Relaxed point defects in BAs (R3m)

Each is one defect in a periodic cell, named by the atoms that it adds and removes. Nearby atoms may have rearranged, and its site needn't be the most stable one. Unless it was free, the lattice is the bulk crystal's, which may come from another functional.

One As vacancy (As26B27, charge -3, atomic moments summing to 1.1 μB), relaxed in r2SCAN+rVV10:
53
Lattice="-1.6819 -4.8552 8.3216 -3.3638 -3.8842 -8.3216 5.0457 -8.7394 0" pbc="T T T"
B -3.353 -3.894 -8.309
As -1.69 -6.792 -6.253
As 1.638 -12.598 -6.23
As 0 -9.751 -6.244
B -0.017 -11.641 -5.611
B -1.681 -8.738 -5.562
B -3.376 -5.806 -5.548
As -1.661 -8.774 -3.483
As 1.667 -8.771 -3.475
As -3.365 -5.793 -3.457
As -0.012 -5.82 -3.472
As -1.715 -2.933 -3.456
B 3.369 -9.723 -2.773
B -1.709 -6.816 -2.8
B 1.702 -6.805 -2.796
B -0.003 -3.856 -2.8
B 1.856 -12.728 -2.679
B 0.004 -9.622 -2.743
As 0.006 -15.548 -0.685
As -1.67 -12.624 -0.731
As 1.702 -12.64 -0.712
As -3.353 -9.72 -0.708
As 0.006 -9.727 -0.732
As 3.369 -9.715 -0.685
As -1.684 -6.805 -0.707
As 1.695 -6.806 -0.701
As -0.001 -3.882 -0.706
B 1.675 -14.569 0.02
B -1.679 -14.549 0.011
B -3.356 -11.653 0
B 0.002 -11.658 0.005
B 3.357 -11.648 0.022
B -1.677 -8.75 0
B 1.664 -8.754 0.01
B -0.005 -5.825 -0.009
As 1.676 -14.578 2.082
As -0.001 -11.652 2.065
As 3.368 -11.641 2.083
As -1.69 -8.736 2.068
As 1.718 -8.716 2.077
As 0.002 -5.828 2.063
B -0.016 -13.593 2.766
B -1.695 -10.673 2.768
B 1.672 -10.664 2.766
B -3.387 -7.767 2.775
B -0.001 -7.769 2.761
B -1.691 -4.849 2.765
As 1.704 -10.649 4.848
As 0.037 -7.773 4.84
As -1.68 -4.859 4.852
B 3.376 -11.655 5.548
B 0.021 -5.841 5.527
B 1.613 -8.779 5.577

One As vacancy (As26B27, charge -2, atomic moments summing to 0.5 μB), loosely relaxed in r2SCAN+rVV10:
53
Lattice="-1.6819 -4.8552 8.3216 -3.3638 -3.8842 -8.3216 5.0457 -8.7394 0" pbc="T T T"
B 0 -9.696 -8.307
As -1.685 -6.8 -6.252
As 1.645 -12.602 -6.24
As 0.003 -9.764 -6.242
B 0.002 -11.656 -5.636
B -1.673 -8.744 -5.566
B -3.367 -5.811 -5.555
As -1.668 -8.766 -3.483
As 1.666 -8.786 -3.479
As -3.375 -5.799 -3.472
As -0.003 -5.824 -3.471
As -1.703 -2.921 -3.471
B 3.364 -9.718 -2.772
B -1.696 -6.807 -2.791
B 1.691 -6.803 -2.78
B 0.002 -3.866 -2.792
B 1.804 -12.688 -2.715
B -0.014 -9.64 -2.72
As 0.002 -15.544 -0.682
As -1.676 -12.617 -0.719
As 1.688 -12.626 -0.702
As -3.354 -9.72 -0.71
As -0.002 -9.726 -0.709
As 3.369 -9.711 -0.682
As -1.679 -6.807 -0.701
As 1.692 -6.806 -0.694
As 0.005 -3.886 -0.701
B 1.681 -14.565 0.011
B -3.358 -11.652 0.006
B -0.006 -11.654 0.008
B 3.362 -11.652 0.013
B 1.668 -8.75 0.017
B -5.029 -8.748 0.013
B -1.681 -8.749 0.005
B -0.001 -5.828 0.001
As 1.68 -14.574 2.074
As 0.005 -11.66 2.072
As 3.366 -11.647 2.075
As -1.682 -8.74 2.068
As 1.729 -8.717 2.079
As 0.005 -5.833 2.067
B -0.016 -13.601 2.765
B -1.686 -10.681 2.764
B 1.675 -10.666 2.766
B -3.376 -7.773 2.766
B 0.006 -7.777 2.753
B -1.687 -4.851 2.763
As 1.709 -10.643 4.843
As 0.023 -7.77 4.836
As -1.684 -4.853 4.849
B 3.368 -11.648 5.549
B 0.011 -5.834 5.531
B 1.611 -8.754 5.585

One B vacancy (As27B26, charge -3), relaxed in r2SCAN+rVV10:
53
Lattice="-1.6819 -4.8552 8.3216 -3.3638 -3.8842 -8.3216 5.0457 -8.7394 0" pbc="T T T"
As 1.68 -12.618 -6.377
As 0.005 -9.721 -6.259
As -1.697 -6.786 -6.262
B -1.679 -8.727 -5.559
B 0.024 -11.662 -5.542
B -3.373 -5.781 -5.549
As -0.007 -11.646 -3.464
As -1.692 -8.742 -3.466
As 1.686 -8.749 -3.468
As -3.373 -5.821 -3.471
As -0.001 -5.826 -3.467
As -1.689 -2.908 -3.473
B 1.681 -12.622 -2.757
B -0.002 -9.705 -2.757
B -1.687 -6.797 -2.762
B 1.692 -6.801 -2.77
B -0.002 -3.881 -2.764
B 3.35 -9.726 -2.746
As -1.694 -12.631 -0.673
As 1.694 -12.632 -0.676
As -3.46 -9.663 -0.651
As -0.001 -9.7 -0.674
As 3.46 -9.7 -0.656
As -1.683 -6.809 -0.675
As 1.719 -6.82 -0.679
As 0.006 -3.885 -0.676
As 0.031 -15.626 -0.649
B -1.64 -14.568 -0.008
B 1.658 -14.551 -0.005
B -3.352 -11.623 -0.015
B -0.007 -11.648 0.003
B 3.339 -11.642 -0.006
B -1.707 -8.769 -0.014
B 1.711 -8.779 -0.012
B 0.015 -5.838 0
As 1.683 -14.572 2.066
As -0.004 -11.647 2.068
As 3.372 -11.645 2.064
As -1.698 -8.731 2.059
As 1.698 -8.735 2.058
As 0 -5.827 2.069
B -0.01 -13.588 2.763
B -1.696 -10.671 2.762
B 1.676 -10.67 2.763
B -3.402 -7.777 2.774
B -0.006 -7.776 2.76
B -1.694 -4.844 2.77
As 1.695 -10.677 4.854
As -0.001 -7.76 4.853
As -1.687 -4.85 4.858
B 3.371 -11.632 5.579
B 1.679 -8.738 5.565
B 0.01 -5.834 5.576

One B vacancy (As27B26, charge -2, atomic moments summing to 0.7 μB), relaxed in r2SCAN+rVV10:
53
Lattice="-1.6819 -4.8552 8.3216 -3.3638 -3.8842 -8.3216 5.0457 -8.7394 0" pbc="T T T"
As 1.676 -12.619 -6.347
As 0.001 -9.724 -6.253
As -1.692 -6.787 -6.259
B -1.678 -8.728 -5.56
B 0.021 -11.662 -5.532
B -3.365 -5.787 -5.538
As -0.007 -11.646 -3.461
As -1.685 -8.742 -3.471
As 1.681 -8.742 -3.476
As -3.366 -5.822 -3.463
As -0.004 -5.823 -3.468
As -1.684 -2.912 -3.463
B 1.68 -12.62 -2.754
B 0 -9.707 -2.758
B 3.349 -9.711 -2.762
B -1.685 -6.799 -2.761
B 1.684 -6.797 -2.774
B 0.002 -3.88 -2.762
As -0.015 -15.598 -0.694
As -1.686 -12.63 -0.678
As 1.69 -12.628 -0.681
As -3.431 -9.673 -0.669
As 0.003 -9.706 -0.678
As 3.414 -9.664 -0.691
As -1.678 -6.82 -0.678
As 1.692 -6.807 -0.685
As 0.016 -3.881 -0.679
B -1.664 -14.574 0.001
B -0.001 -11.652 0.007
B -3.343 -11.628 -0.007
B -1.694 -8.775 -0.007
B 1.697 -8.758 -0.001
B -3.376 -5.857 0.015
B 0.002 -5.83 0.007
B -1.663 -2.887 0.015
As 1.679 -14.579 2.077
As -0.002 -11.649 2.067
As 3.376 -11.641 2.077
As -1.695 -8.736 2.063
As 1.696 -8.732 2.067
As 0.001 -5.828 2.07
B -0.011 -13.589 2.759
B -1.693 -10.674 2.764
B 1.674 -10.671 2.758
B -3.395 -7.782 2.784
B -0.006 -7.776 2.761
B -1.689 -4.848 2.765
As 1.684 -10.677 4.845
As -1.676 -4.858 4.848
As 0.003 -7.764 4.851
B 3.358 -11.637 5.558
B 1.682 -8.74 5.563
B 0.022 -5.838 5.567

One interstitial As atom (As28B27, charge +1), loosely relaxed in r2SCAN+rVV10:
55
Lattice="-1.6819 -4.8552 8.3216 -3.3638 -3.8842 -8.3216 5.0457 -8.7394 0" pbc="T T T"
B -1.677 -6.809 -8.315
As 1.719 -12.652 -6.275
As -1.658 -6.818 -6.256
As 0.035 -9.729 -6.244
B 0.027 -11.694 -5.65
B -1.644 -8.759 -5.56
B -3.346 -5.855 -5.573
As 0.043 -12.042 -3.668
As 1.998 -8.602 -3.646
As -1.726 -8.712 -3.48
As -3.311 -5.937 -3.485
As 0.017 -5.865 -3.456
As -1.603 -2.968 -3.463
B 1.776 -12.8 -2.8
B 3.537 -9.718 -2.792
B 1.711 -6.791 -2.76
B 0.066 -3.924 -2.766
B -1.661 -6.826 -2.741
As 1.131 -10.406 -2.525
B -0.42 -9.406 -2.27
As 0.016 -15.549 -0.691
As -1.67 -12.633 -0.691
As 1.665 -12.619 -0.695
As -3.38 -9.715 -0.656
As 3.352 -9.703 -0.692
As -1.697 -6.78 -0.657
As 1.697 -6.798 -0.683
As 0.01 -3.893 -0.687
As -0.202 -9.569 -0.342
B -1.666 -14.571 0.009
B 1.669 -14.555 0.008
B 3.358 -11.651 -0.016
B -0.038 -11.623 0.024
B 1.654 -8.711 0.037
B 5.036 -8.739 0.001
B 0.007 -5.826 0.01
B -1.853 -8.639 0.208
As 1.719 -14.582 2.055
As 3.374 -11.66 2.052
As 0.004 -11.642 2.065
As 1.68 -8.744 2.07
As 0.028 -5.835 2.07
As -1.735 -8.711 2.2
B 0.044 -13.59 2.683
B -1.69 -10.683 2.79
B 1.688 -10.683 2.761
B -3.389 -7.754 2.824
B -0.001 -7.759 2.791
B -1.65 -4.855 2.754
As -1.574 -4.856 4.841
As 1.687 -10.694 4.854
As 0.044 -7.768 4.865
B 3.39 -11.675 5.549
B 1.689 -8.779 5.554
B 0.038 -5.839 5.585

One interstitial As atom (As28B27, charge -1), loosely relaxed in r2SCAN+rVV10:
55
Lattice="-1.6819 -4.8552 8.3216 -3.3638 -3.8842 -8.3216 5.0457 -8.7394 0" pbc="T T T"
As 1.686 -12.59 -6.271
As -0.007 -9.656 -6.313
As -1.65 -6.75 -6.275
B -0.055 -11.596 -5.697
B -1.694 -8.687 -5.598
B -3.288 -5.746 -5.493
As -0.102 -11.605 -3.655
As -1.712 -8.686 -3.518
As 1.668 -8.735 -3.486
As 0.011 -5.815 -3.495
As -1.683 -2.951 -3.514
As -3.363 -5.808 -3.441
B 1.592 -12.594 -3.033
B -0.051 -9.663 -2.823
B 3.351 -9.742 -2.777
B -1.674 -6.761 -2.771
B 1.687 -6.793 -2.794
B -0.004 -3.886 -2.777
As 1.349 -11.639 -1.364
As -1.73 -12.593 -0.77
As 0.017 -15.507 -0.698
As -3.381 -9.673 -0.707
As 3.365 -9.733 -0.685
As -0.152 -9.555 -0.723
As -1.651 -6.79 -0.708
As 1.713 -6.792 -0.712
As 0.086 -3.886 -0.7
B -0.225 -11.475 -0.128
B -1.672 -14.507 -0.039
B -3.346 -11.618 -0.021
B -1.75 -8.655 0.01
B 1.639 -8.734 -0.04
B 0.027 -5.818 -0.01
B -3.298 -6.001 0.078
B -1.417 -2.911 0.16
As 2.049 -12.854 0.319
As 0.049 -11.654 1.971
As -1.682 -8.732 2.047
As 1.656 -8.722 2.006
As 0.002 -5.8 2.048
As 1.695 -14.666 2.154
As 3.497 -11.573 2.182
B 0.004 -13.598 2.736
B -1.636 -10.671 2.744
B 1.71 -10.65 2.725
B -0.019 -7.739 2.729
B -3.347 -7.819 2.79
B -1.67 -4.835 2.781
As 1.669 -10.667 4.813
As -0.035 -7.741 4.812
As -1.698 -4.844 4.856
B 3.358 -11.637 5.537
B 1.641 -8.724 5.476
B -0.005 -5.8 5.531
B 3.341 -13.55 8.302

One interstitial As atom (As28B27, charge +2, atomic moments summing to 0.6 μB), loosely relaxed in r2SCAN+rVV10:
55
Lattice="-1.6819 -4.8552 8.3216 -3.3638 -3.8842 -8.3216 5.0457 -8.7394 0" pbc="T T T"
As 1.858 -12.544 -6.373
As 0.038 -9.648 -6.296
As -1.606 -6.813 -6.303
B 0.035 -11.585 -5.604
B -1.655 -8.727 -5.573
B -3.288 -5.831 -5.61
As -1.651 -8.723 -3.495
As 1.712 -8.727 -3.487
As 0.027 -5.815 -3.495
As -1.646 -2.891 -3.494
As 0.018 -11.543 -3.407
As -3.249 -5.86 -3.412
B 1.729 -12.596 -2.788
B 3.395 -9.697 -2.793
B 0.037 -9.625 -2.764
B -1.595 -6.819 -2.756
B 1.652 -6.828 -2.763
B 0.03 -3.877 -2.805
As 0.038 -15.526 -0.715
As -1.652 -12.616 -0.711
As 1.715 -12.621 -0.714
As -3.313 -9.711 -0.731
As 0.025 -9.696 -0.704
As 3.403 -9.706 -0.714
As -1.637 -6.798 -0.688
As 1.704 -6.787 -0.703
As 0.049 -3.89 -0.731
B -5 -8.727 -0.076
B 1.708 -8.728 -0.06
B -1.645 -2.916 -0.076
B -1.652 -14.556 -0.029
B -3.334 -11.643 -0.031
B 0.03 -11.642 -0.029
B -1.656 -8.73 -0.007
B -3.329 -5.817 -0.019
B 0.028 -5.814 -0.007
As 3.411 -11.789 1.949
As 1.719 -14.552 2.04
As -0.009 -11.673 2.026
As -1.652 -8.733 2.043
As 1.594 -8.657 1.958
As 0.035 -5.809 2.043
B -1.654 -10.664 2.747
B 1.664 -10.697 2.72
B 0.036 -13.585 2.753
B -3.286 -7.711 2.752
B -0.022 -7.722 2.754
B -1.661 -4.898 2.751
As 3.392 -9.696 3.416
As 0.014 -7.745 4.827
As -1.656 -4.851 4.827
As 1.619 -10.709 4.915
B 3.39 -11.661 5.532
B 1.68 -8.71 5.539
B 0.035 -5.81 5.516

One interstitial B atom (As27B28, charge +2, atomic moments summing to 0.6 μB), loosely relaxed in r2SCAN+rVV10:
55
Lattice="-1.6819 -4.8552 8.3216 -3.3638 -3.8842 -8.3216 5.0457 -8.7394 0" pbc="T T T"
B -0.004 -9.712 -8.3
B -1.684 -6.795 -8.286
As 1.677 -12.63 -6.251
As -0.013 -9.704 -6.25
As -1.682 -6.794 -6.228
B -0.013 -11.645 -5.592
B -1.692 -8.733 -5.543
B -3.37 -5.818 -5.542
As -0.092 -11.692 -3.53
As -1.692 -8.734 -3.465
As 1.667 -8.64 -3.53
As -3.369 -5.833 -3.464
As -0.003 -5.829 -3.462
As -1.575 -2.977 -3.545
B 1.671 -12.532 -2.717
B 0.087 -9.757 -2.731
B 3.269 -9.749 -2.717
B -1.676 -6.789 -2.744
B 1.683 -6.751 -2.723
B 0.05 -3.914 -2.706
B 1.75 -10.733 -2.58
As 0 -15.541 -0.667
As -1.683 -12.631 -0.654
As -3.359 -9.721 -0.669
As -1.675 -6.8 -0.669
As 1.683 -6.8 -0.655
As 1.684 -12.63 -0.625
As 0.002 -9.717 -0.649
As 3.367 -9.716 -0.626
As 0.009 -3.893 -0.641
B -0.009 -11.651 0.028
B -5.032 -8.731 0.014
B -1.694 -8.734 0.007
B 1.673 -8.737 0.026
B -3.367 -5.846 0.015
B -0.005 -5.83 0.036
B -1.679 -2.918 0.044
As 1.686 -14.558 2.071
As -0.005 -11.639 2.081
As 3.36 -11.65 2.104
As -1.669 -8.747 2.065
As 1.667 -8.741 2.079
As -0.003 -5.828 2.094
B -0.012 -13.586 2.729
B -3.366 -7.766 2.718
B -1.69 -10.672 2.777
B 1.671 -10.673 2.781
B -0.012 -7.764 2.777
B -1.691 -4.851 2.779
As 1.674 -10.675 4.867
As 0.001 -7.762 4.859
As -1.683 -4.85 4.856
B 3.349 -11.646 5.578
B 1.643 -8.763 5.602
B -0.005 -5.834 5.578

As in place of one B atom (As28B26, charge +2), loosely relaxed in r2SCAN+rVV10:
54
Lattice="-1.6819 -4.8552 8.3216 -3.3638 -3.8842 -8.3216 5.0457 -8.7394 0" pbc="T T T"
As -0.014 -9.501 -6.337
As -1.674 -6.798 -6.256
As -3.144 -4.005 -6.343
B -1.724 -8.715 -5.551
As 0.02 -11.663 -5.531
B -3.357 -5.855 -5.542
As -1.691 -8.733 -3.475
As 1.683 -8.737 -3.47
As -3.357 -5.831 -3.463
As -0.002 -5.825 -3.469
As -1.672 -2.913 -3.461
As 0.004 -11.659 -3.204
B -0.006 -9.674 -2.755
B 3.367 -9.711 -2.78
B -1.675 -6.799 -2.77
B 1.678 -6.798 -2.778
B 0.005 -3.889 -2.769
B 1.729 -12.649 -2.732
As 0.015 -15.538 -0.7
As -1.691 -12.623 -0.683
As 1.706 -12.638 -0.656
As -3.34 -9.727 -0.725
As -0.008 -9.704 -0.684
As 3.37 -9.724 -0.696
As -1.674 -6.801 -0.69
As 1.673 -6.796 -0.698
As 0.006 -3.889 -0.688
B 0.004 -11.654 0.007
B -1.691 -8.733 0.005
B 1.679 -8.737 -0.035
B -3.359 -5.835 0.011
B -0.006 -5.823 0.005
B -1.672 -2.912 0.013
B 1.673 -2.911 0.007
As 1.489 -8.83 1.992
As 1.682 -14.566 2.062
As 0.002 -11.654 2.071
As 3.365 -11.646 2.064
As -1.677 -8.745 2.064
As -0.016 -5.815 2.058
B 0.016 -13.567 2.768
B -1.684 -10.679 2.772
B 1.664 -10.706 2.77
B -3.332 -7.75 2.782
B -0.042 -7.738 2.772
B -1.698 -4.841 2.763
As -0.011 -7.764 4.847
As -1.685 -4.852 4.842
As 1.678 -10.687 4.851
B 3.367 -11.654 5.539
B -0.001 -5.826 5.525
B 1.644 -8.757 5.565
B 1.679 -10.685 8.283
B -1.665 -4.864 8.269

As in place of one B atom (As28B26, charge +1, atomic moments summing to 0.5 μB), loosely relaxed in r2SCAN+rVV10:
54
Lattice="-1.6819 -4.8552 8.3216 -3.3638 -3.8842 -8.3216 5.0457 -8.7394 0" pbc="T T T"
As 1.875 -12.732 -6.329
As 0.032 -9.418 -6.343
As -1.685 -6.79 -6.251
As -0.038 -11.632 -5.576
B -1.712 -8.706 -5.559
B -3.363 -5.845 -5.538
As -1.684 -8.736 -3.484
As 1.683 -8.735 -3.471
As -3.357 -5.828 -3.46
As 0.004 -5.827 -3.468
As -1.676 -2.915 -3.459
As 0.017 -11.664 -3.24
B -0.003 -9.686 -2.769
B 3.367 -9.712 -2.776
B -1.672 -6.801 -2.77
B 1.686 -6.8 -2.766
B 0.008 -3.889 -2.768
B 1.727 -12.648 -2.722
As 0.013 -15.538 -0.692
As -1.692 -12.62 -0.695
As -3.345 -9.723 -0.724
As -0.011 -9.707 -0.696
As 3.369 -9.722 -0.689
As -1.672 -6.803 -0.686
As 1.686 -6.802 -0.683
As 0.008 -3.89 -0.684
As 1.707 -12.639 -0.645
B -0.001 -11.653 0.005
B 1.664 -8.752 -0.035
B -1.692 -8.735 0.007
B -3.356 -5.835 0.021
B 0.002 -5.827 0.01
B -1.671 -2.914 0.024
B 1.673 -2.908 0.008
As 1.438 -8.915 1.976
As 1.688 -14.565 2.073
As 0.003 -11.655 2.073
As 3.367 -11.656 2.076
As -1.688 -8.739 2.069
As 0.009 -5.83 2.064
B 0.029 -13.551 2.771
B -1.686 -10.677 2.769
B 1.657 -10.727 2.772
B -3.344 -7.753 2.784
B -0.041 -7.754 2.765
B -1.681 -4.853 2.761
As 1.676 -10.685 4.85
As -0.004 -7.766 4.838
As -1.683 -4.853 4.843
B 3.367 -11.653 5.544
B 0.005 -5.828 5.521
B 1.657 -8.751 5.554
B 1.684 -10.665 8.288
B -1.668 -4.863 8.28
